Relaxed surfaces of Mg2AlLiF8 (P-421m)

Miller indices refer to the conventional cell with roughly a = 4.5 Å, c = 12.0 Å. A slab's termination, or an adsorbate's site, needn't be the most stable one. Unless it was free, the lattice is the bulk crystal's, which may come from another functional.

A (110) slab (8 Al, 64 F, 8 Li and 16 Mg atoms), relaxed in r2SCAN:
96
Lattice="6.466 0 0 0 11.8767 0 0 0 27.6182" pbc="T T F"
F 4.85 3.949 7.22
F 1.617 0.842 7.619
F 1.617 9.473 7.645
F 1.617 6.73 7.802
Mg 1.617 11.196 8.706
Al 1.617 8.209 8.819
F 3.586 11.154 8.825
F 6.113 11.154 8.825
F 3.626 2.384 8.945
F 6.073 2.384 8.945
Al 4.85 3.68 8.879
F 3.475 8.064 8.854
F 6.224 8.064 8.854
Li 1.617 1.963 8.972
F 3.59 5.178 9.002
F 6.109 5.178 9.002
Mg 1.617 5.268 9.042
Mg 4.85 6.737 9.026
Mg 4.85 0.719 9.081
Li 4.85 9.794 9.1
F 1.617 9.433 10.097
F 1.617 0.643 10.238
F 1.617 6.823 10.231
F 1.617 3.838 10.335
F 4.85 3.827 10.712
F 4.85 0.718 10.967
F 4.85 6.74 10.993
F 4.85 9.442 10.992
Mg 1.617 0.661 12.147
F 0.384 2.428 12.145
F 2.849 2.428 12.145
Li 1.617 9.757 12.067
Li 4.85 2.097 12.23
Al 1.617 3.676 12.158
F 0.396 5.124 12.167
F 2.837 5.124 12.167
Mg 4.85 5.082 12.177
Mg 1.617 6.764 12.201
F 0.177 8.038 12.215
F 3.056 8.038 12.215
Al 4.85 8.183 12.226
F 0.306 11.083 12.225
F 2.927 11.083 12.225
Mg 4.85 11.159 12.31
F 4.85 6.705 13.419
F 4.85 0.789 13.549
F 4.85 9.421 13.464
F 4.85 3.821 13.646
F 1.617 3.821 13.973
F 1.617 0.789 14.069
F 1.617 6.705 14.199
F 1.617 9.421 14.154
Mg 1.617 11.159 15.309
Li 1.617 2.097 15.388
Mg 1.617 5.082 15.441
Mg 4.85 6.764 15.417
F 3.41 8.038 15.404
F 6.289 8.038 15.404
Al 1.617 8.183 15.393
F 3.539 11.083 15.393
F 6.16 11.083 15.393
Mg 4.85 0.661 15.472
F 3.617 2.428 15.473
F 6.083 2.428 15.473
Al 4.85 3.676 15.461
F 3.629 5.124 15.451
F 6.07 5.124 15.451
Li 4.85 9.757 15.551
F 1.617 6.74 16.625
F 1.617 9.442 16.626
F 1.617 0.718 16.652
F 1.617 3.827 16.906
F 4.85 3.838 17.283
F 4.85 0.643 17.38
F 4.85 6.823 17.388
F 4.85 9.433 17.521
Mg 1.617 0.719 18.537
Li 1.617 9.794 18.518
Li 4.85 1.963 18.646
F 0.357 5.178 18.616
F 2.876 5.178 18.616
Mg 4.85 5.268 18.576
Mg 1.617 6.737 18.593
F 0.393 2.384 18.673
F 2.84 2.384 18.673
Al 1.617 3.68 18.739
F 0.242 8.064 18.764
F 2.991 8.064 18.764
Al 4.85 8.209 18.799
F 0.353 11.154 18.794
F 2.88 11.154 18.794
Mg 4.85 11.196 18.912
F 4.85 6.73 19.817
F 4.85 0.842 19.999
F 4.85 9.473 19.974
F 1.617 3.949 20.398

A (104) slab (10 Al, 80 F, 10 Li and 20 Mg atoms), relaxed in r2SCAN:
120
Lattice="4.5722 0 0 0 21.8067 0 0 0 27.3716" pbc="T T F"
F 3.563 21.457 7.331
F 2.296 18.988 7.408
F 1.594 15.736 7.479
F 1.026 7.416 7.877
F 1.151 12.805 7.929
F 1.315 2.087 7.951
F 0.927 4.902 7.994
Li 2.408 17.24 7.958
Al 2.75 20.331 8.384
F 1.191 21.062 8.41
Mg 0.074 0.797 8.614
Mg 1.922 14.408 8.703
Mg 2.124 3.578 8.782
Al 0.114 6.25 8.78
Li 2.155 8.615 8.847
Mg 4.37 11.908 8.875
F 3.296 5.163 8.969
F 3.04 10.609 9.195
F 3.614 7.602 9.323
F 3.503 13.523 9.33
F 3.671 19.202 9.39
F 3.644 2.47 9.524
F 2.994 16.292 9.605
F 3.257 21.594 9.687
F 0.87 6.303 10.34
F 1.187 9.108 10.31
F 1.19 3.581 10.469
F 0.782 11.888 10.471
F 0.827 1.07 10.558
F 1.298 14.758 10.557
F 0.917 17.305 10.679
F 1.432 20.011 10.723
Mg 2.14 10.631 11.094
Mg 4.513 18.91 11.108
Al 4.482 2.516 11.228
Mg 4.469 7.937 11.234
Li 4.449 13.449 11.199
Al 2.208 16.204 11.167
Li 2.163 5.205 11.403
Mg 2.2 21.626 11.36
F 3.602 3.956 11.787
F 3.541 9.552 11.817
F 3.21 1.414 11.875
F 3.099 6.784 11.916
F 3.499 15.172 11.919
F 3.081 17.692 11.931
F 3.025 12.351 11.984
F 3.655 20.468 12.169
F 0.767 2.529 12.79
F 0.832 8.063 12.917
F 1.385 16.182 12.88
F 1.223 5.302 12.963
F 1.331 10.886 12.967
F 0.888 13.447 12.968
F 0.744 18.982 13.123
F 1.217 21.538 13.069
Mg 2.167 6.867 13.649
Li 4.44 9.561 13.552
Al 2.203 12.313 13.572
Mg 4.496 15.007 13.612
Mg 4.453 4.153 13.723
Li 2.154 1.459 13.82
Mg 2.21 17.819 13.76
Al 4.489 20.513 13.8
F 3.03 13.844 14.248
F 3.503 11.288 14.303
F 3.617 0.133 14.404
F 3.509 5.718 14.409
F 3.174 19.379 14.404
F 3.118 2.957 14.455
F 3.671 16.644 14.491
F 3.053 8.491 14.581
F 1.369 12.359 15.203
F 0.795 15.134 15.44
F 0.739 20.475 15.388
F 0.813 4.235 15.456
F 0.924 9.606 15.497
F 1.213 17.654 15.453
F 1.255 1.468 15.555
F 1.316 7.063 15.585
Li 4.449 5.814 15.969
Mg 4.486 11.2 16.011
Mg 2.183 3.083 16.137
Al 2.196 8.503 16.144
Al 4.494 16.622 16.205
Li 2.163 19.378 16.172
Mg 4.426 0.389 16.277
Mg 2.227 13.916 16.264
F 3.718 12.815 16.649
F 3.203 15.521 16.693
F 3.113 9.949 16.813
F 3.584 18.068 16.815
F 3.476 7.439 16.903
F 3.068 20.939 16.901
F 3.156 4.716 17.032
F 3.473 1.911 17.061
F 0.971 11.232 17.684
F 1.358 8.55 17.847
F 0.708 16.534 17.766
F 1.328 3.418 18.049
F 1.385 13.624 17.981
F 1.217 19.303 18.042
F 0.754 0.411 18.177
F 1.01 5.857 18.403
Li 4.441 2.405 18.525
Mg 2.084 20.918 18.497
Al 2.4 4.769 18.592
Mg 4.41 7.442 18.59
Mg 4.208 18.418 18.669
Mg 2.36 10.222 18.758
F 3.478 11.764 18.961
Al 0.463 12.495 18.988
F 3.213 6.117 19.377
F 3.601 8.933 19.42
Li 0.122 15.586 19.413
F 3.437 20.021 19.443
F 3.312 3.604 19.495
F 3.88 17.091 19.893
F 1.276 11.369 20.041
F 0.01 13.838 19.964

A (103) slab (8 Al, 64 F, 8 Li and 16 Mg atoms), relaxed in r2SCAN:
96
Lattice="4.5722 0 0 0 18.1438 0 0 0 26.2768" pbc="T T F"
F 1.077 4.696 7.159
F 3.81 10.983 7.368
F 0.981 2.205 7.535
Li 0.085 12.501 7.515
F 3.463 13.879 7.714
Li 2.226 6.111 7.944
F 1.336 17.56 7.871
Al 0.16 3.64 8.163
F 3.113 8.013 8.431
F 1.238 14.899 8.418
Mg 2.172 0.997 8.476
F 3.359 2.539 8.475
F 3.626 5.001 8.57
Mg 3.85 9.754 8.706
F 1.472 12.403 8.691
Mg 0.162 16.373 8.806
Al 2.431 13.765 9.108
F 1.021 9.362 9.195
F 1.21 6.466 9.429
F 3.696 18.074 9.387
F 0.873 3.785 9.737
F 3.287 15.396 9.754
Mg 2.042 8.037 10.103
F 3.604 12.863 10.106
F 1.251 1.143 10.166
Mg 4.457 5.512 10.441
F 3.196 9.918 10.615
F 0.904 16.811 10.608
F 1.492 14.041 10.808
Li 2.177 2.874 10.895
F 3.546 7.169 10.942
Al 4.549 0.219 11.064
F 3.119 4.449 11.256
F 3.643 1.691 11.433
F 1.168 11.277 11.498
Mg 2.363 15.662 11.52
Mg 0.114 12.848 11.687
F 3.289 17.325 11.816
F 1.427 8.716 11.887
F 0.873 5.882 12.086
Al 2.373 10.201 12.194
F 1.24 3.155 12.435
F 3.813 14.576 12.407
F 0.826 0.418 12.601
Li 4.48 7.422 12.571
F 3.306 11.742 12.725
Mg 2.187 4.776 12.943
F 3.627 9.26 13.107
F 1.341 15.791 13.17
Mg 4.473 2.131 13.334
F 1.02 13.309 13.551
F 3.112 6.489 13.676
Li 2.194 17.629 13.706
F 3.526 3.752 13.842
F 1.526 10.475 13.87
Al 0.087 14.85 14.083
F 3.159 1.025 14.191
F 3.713 16.335 14.39
F 1.003 7.726 14.461
Mg 2.401 12.203 14.589
F 1.357 5.216 14.844
Mg 0.077 9.389 14.757
F 3.454 13.774 14.779
F 0.833 2.458 15.021
Al 2.262 6.688 15.212
F 1.26 17.882 15.335
Li 4.463 4.033 15.382
F 3.778 11.011 15.469
F 3.19 8.24 15.669
F 0.91 15.133 15.662
Mg 2.171 1.395 15.836
F 3.537 5.764 16.111
F 1.318 12.188 16.17
Mg 4.328 17.014 16.173
F 3.159 3.122 16.54
F 1.001 9.655 16.523
F 3.496 0.442 16.848
F 1.41 6.977 16.89
F 3.307 15.689 17.082
Al 0.145 11.287 17.169
Mg 2.448 8.678 17.471
F 3.758 12.648 17.586
Mg 1.564 15.297 17.571
F 1.339 1.907 17.707
F 1.073 4.368 17.801
Mg 4.458 5.91 17.801
F 0.827 17.039 17.846
F 3.524 10.152 17.859
Al 2.446 3.267 18.113
Li 4.512 0.796 18.333
F 3.622 7.491 18.406
F 1.177 11.172 18.563
F 3.267 4.702 18.742
Li 2.372 12.55 18.762
F 1.524 14.068 18.909
F 3.363 2.211 19.117
